Relaxed surfaces of SbCu3Te4 (I-42m)

Miller indices refer to the conventional cell with roughly a = 6.0 Å, c = 12.1 Å. A slab's termination, or an adsorbate's site, needn't be the most stable one. Unless it was free, the lattice is the bulk crystal's, which may come from another functional.

A (112) slab (9 Cu, 3 Sb and 12 Te atoms), relaxed in RPBE with the first 8 atoms held:
24
Lattice="7.5802 0 0 0 8.7941 0 0 0 22.415" pbc="T T F"
Te 5.22 0 10.732
Te 1.115 2.373 10.722
Te 1.115 6.422 10.722
Te 5.018 4.397 11.016
Sb 2.479 0 11.693
Cu 6.269 2.199 11.693
Cu 2.479 4.397 11.693
Cu 6.269 6.596 11.693
Te 3.649 2.072 7.135
Te 3.649 6.722 7.135
Te 0.117 4.397 7.239
Te 7.518 0 7.508
Cu 4.988 0 8.088
Cu 1.202 2.171 8.097
Sb 4.979 4.397 8.128
Cu 1.202 6.623 8.097
Te 6.177 2.158 14.327
Te 2.449 4.397 14.338
Te 6.177 6.636 14.327
Te 2.451 0 14.738
Cu 7.492 0 14.751
Cu 3.675 2.22 14.788
Cu 3.675 6.574 14.788
Sb 7.461 4.397 15.613

A (112) slab with H added as an adsorbate (9 Cu, 1 H, 3 Sb and 12 Te atoms), relaxed in RPBE with the first 12 atoms held:
25
Lattice="7.5802 0 0 0 8.7941 0 0 0 22.415" pbc="T T F"
Sb 7.461 4.397 5.552
Te 2.451 0 6.427
Cu 7.492 0 6.414
Cu 3.675 2.22 6.377
Cu 3.675 6.574 6.377
Te 6.177 2.158 6.838
Te 2.449 4.397 6.827
Te 6.177 6.636 6.838
Sb 2.479 0 9.472
Cu 6.269 2.199 9.472
Cu 2.479 4.397 9.472
Cu 6.269 6.596 9.472
Te 5.008 4.397 10.158
Te 5.19 0 10.415
Te 1.124 2.36 10.461
Te 1.124 6.434 10.461
Cu 4.941 0 13.062
Cu 1.3 2.229 13.1
Sb 5.02 4.397 13.055
Cu 1.3 6.565 13.1
Te 7.561 0 13.684
Te 0.148 4.397 13.963
Te 3.707 2.084 14.089
Te 3.707 6.71 14.089
H 7.491 0 15.367

A (112) slab with H added as an adsorbate (9 Cu, 1 H, 3 Sb and 12 Te atoms), relaxed in RPBE with the first 12 atoms held:
25
Lattice="7.5802 0 0 0 8.7941 0 0 0 22.415" pbc="T T F"
Sb 7.461 4.397 5.552
Te 2.451 0 6.427
Cu 7.492 0 6.414
Cu 3.675 2.22 6.377
Cu 3.675 6.574 6.377
Te 6.177 2.158 6.838
Te 2.449 4.397 6.827
Te 6.177 6.636 6.838
Sb 2.479 0 9.472
Cu 6.269 2.199 9.472
Cu 2.479 4.397 9.472
Cu 6.269 6.596 9.472
Te 5.012 4.397 10.158
Te 1.115 6.411 10.398
Te 5.199 0.005 10.458
Te 1.125 2.352 10.454
Cu 1.474 6.277 12.944
Cu 4.943 0.099 13.099
Cu 1.169 2.252 13.102
Sb 4.985 4.404 13.057
H 0.518 7.821 13.063
Te 0.079 4.416 14.039
Te 7.384 0.257 14.073
Te 3.596 2.127 14.072
Te 3.735 6.734 14.083

A (112) slab with CO added as an adsorbate (1 C, 9 Cu, 1 O, 3 Sb and 12 Te atoms), relaxed in RPBE with the first 12 atoms held:
26
Lattice="7.5802 0 0 0 8.7941 0 0 0 22.415" pbc="T T F"
Te 3.649 2.072 5.885
Te 3.649 6.722 5.885
Te 0.117 4.397 5.989
Te 7.518 0 6.258
Cu 4.988 0 6.838
Cu 1.202 2.171 6.847
Cu 1.202 6.623 6.847
Sb 4.979 4.397 6.878
Te 5.22 0 9.482
Te 1.115 2.373 9.472
Te 1.115 6.422 9.472
Te 5.018 4.397 9.766
Cu 6.289 2.195 10.439
Cu 2.465 4.398 10.412
Cu 6.282 6.597 10.429
Sb 2.489 8.793 10.508
Te 6.177 2.172 13.076
Te 2.479 4.526 13.06
Te 6.118 6.642 13.065
Te 2.47 0.024 13.48
Cu 3.642 2.297 13.475
Cu 7.493 8.78 13.464
Cu 3.729 6.583 14.231
Sb 7.488 4.43 14.321
C 3.767 6.487 16.086
O 3.796 6.444 17.236

A (112) slab with CO added as an adsorbate (1 C, 9 Cu, 1 O, 3 Sb and 12 Te atoms), relaxed in RPBE with the first 12 atoms held:
26
Lattice="7.5802 0 0 0 8.7941 0 0 0 22.415" pbc="T T F"
Sb 7.461 4.397 5.552
Te 2.451 0 6.427
Cu 7.492 0 6.414
Cu 3.675 2.22 6.377
Cu 3.675 6.574 6.377
Te 6.177 2.158 6.838
Te 2.449 4.397 6.827
Te 6.177 6.636 6.838
Sb 2.479 0 9.472
Cu 6.269 2.199 9.472
Cu 2.479 4.397 9.472
Cu 6.269 6.596 9.472
Te 4.992 4.397 10.161
Te 1.12 2.375 10.374
Te 1.12 6.42 10.374
Te 5.393 0 10.639
Cu 0.936 2.206 13.01
Cu 0.936 6.588 13.01
Sb 4.699 4.397 13.089
Te 7.042 0 13.162
Te 7.396 4.397 13.977
Te 3.275 2.167 14.193
Te 3.275 6.627 14.193
Cu 4.859 0 14.594
C 5.156 0 16.45
O 5.355 0 17.581

A (112) slab (9 Cu, 3 Sb and 12 Te atoms), relaxed in RPBE with the first 12 atoms held:
24
Lattice="7.5802 0 0 0 8.7941 0 0 0 22.415" pbc="T T F"
Te 3.649 2.072 5.885
Te 3.649 6.722 5.885
Te 0.117 4.397 5.989
Te 7.518 0 6.258
Cu 4.988 0 6.838
Cu 1.202 2.171 6.847
Cu 1.202 6.623 6.847
Sb 4.979 4.397 6.878
Te 5.22 0 9.482
Te 1.115 2.373 9.472
Te 1.115 6.422 9.472
Te 5.018 4.397 9.766
Cu 6.289 2.194 10.422
Cu 2.458 4.396 10.407
Cu 6.288 6.6 10.422
Sb 2.483 0 10.546
Te 6.168 2.157 13.06
Te 2.443 4.401 13.061
Te 6.168 6.64 13.059
Cu 7.483 0.002 13.523
Te 2.438 0.005 13.618
Cu 3.669 2.226 13.554
Cu 3.668 6.577 13.553
Sb 7.457 4.399 14.342
